Relaxed structures from a DFT study of the aqueous cleavage of the Si-O bond of Si(CH3)3-OSiH3 (a cluster model of a low-k organosilicate) by OH⁻; 3 further explicit waters

They can include metastable forms and fragments. Learned potentials proposed many of the starting structures.

The reactants' complex (3 C, 19 H, 5 O and 2 Si atoms, charge -1, singlet), relaxed in B3LYP-D4 in a continuum of water:
29
pbc="F F F"
C 2.509 -1.865 -0.305
Si 1.151 -0.663 -0.732
C 1.514 0.233 -2.323
C -0.516 -1.485 -0.771
O 1.09 0.5 0.496
Si 2.207 1.385 1.336
O -1.048 -0.082 2.501
O -1.25 2.221 -0.209
O -3.081 0.968 1.206
O -4.369 -0.807 -0.182
H 2.315 -2.357 0.662
H 3.487 -1.36 -0.245
H 2.582 -2.648 -1.079
H 2.477 0.766 -2.267
H 1.568 -0.48 -3.163
H 0.726 0.969 -2.55
H -1.317 -0.752 -0.95
H -0.73 -2.005 0.176
H -0.545 -2.229 -1.584
H 3.272 1.868 0.424
H 1.503 2.536 1.945
H 2.818 0.552 2.4
H -0.337 0.027 1.847
H -0.452 1.708 0.006
H -1.855 0.326 2.047
H -3.643 1.557 1.73
H -1.978 1.775 0.334
H -3.883 -0.091 0.359
H -4.213 -0.567 -1.107

The products' complex (3 C, 19 H, 5 O and 2 Si atoms, charge -1, singlet), relaxed in B3LYP-D4 in a continuum of water:
29
pbc="F F F"
C 2.095 -2.171 1.552
Si 1.028 -0.686 1.175
C 1.95 0.88 1.616
C -0.592 -0.769 2.105
O -1.55 0.201 -1.299
Si -2.875 -0.707 -1.149
O 0.722 -0.711 -0.465
O -0.584 1.294 -3.484
O 1.96 0.981 -2.291
O -1.415 2.521 -0.01
H 1.568 -3.11 1.316
H 2.372 -2.193 2.62
H 3.027 -2.145 0.963
H 2.9 0.949 1.059
H 1.355 1.778 1.383
H 2.187 0.903 2.694
H -0.413 -0.803 3.193
H -1.219 0.112 1.892
H -1.163 -1.67 1.826
H -3.671 -0.773 -2.415
H -2.559 -2.121 -0.777
H -3.807 -0.196 -0.097
H -0.183 -0.368 -0.775
H -0.898 2.21 -3.494
H -1.013 0.88 -2.673
H 1.137 1.177 -2.792
H 1.643 0.364 -1.593
H -1.463 1.638 -0.478
H -0.539 2.533 0.401

An intermediate (3 C, 19 H, 5 O and 2 Si atoms, charge -1, singlet), relaxed in B3LYP-D4 in a continuum of water:
29
pbc="F F F"
C 1.321 -0.929 -0.836
Si 0.629 0.139 0.57
C -0.776 1.401 0.412
C 1.292 -0.273 2.294
O -0.815 -1.223 0.786
Si -1.707 -1.71 2.039
O 1.854 1.49 0.216
O -0.951 0.817 -3.272
O -1.962 -1.244 -1.611
O 1.24 2.292 -2.25
H 1.017 -1.984 -0.771
H 0.991 -0.542 -1.813
H 2.423 -0.886 -0.834
H -1.442 1.326 1.287
H -0.423 2.44 0.336
H -1.395 1.185 -0.473
H 1.371 -1.362 2.438
H 2.282 0.171 2.482
H 0.608 0.108 3.073
H -2.969 -2.353 1.565
H -1.012 -2.718 2.896
H -2.11 -0.597 2.952
H 2.765 1.162 0.203
H -1.237 0.121 -2.639
H -0.2 1.283 -2.842
H -1.723 -2.092 -2.013
H -1.535 -1.262 -0.703
H 0.97 3.219 -2.177
H 1.495 2.023 -1.316
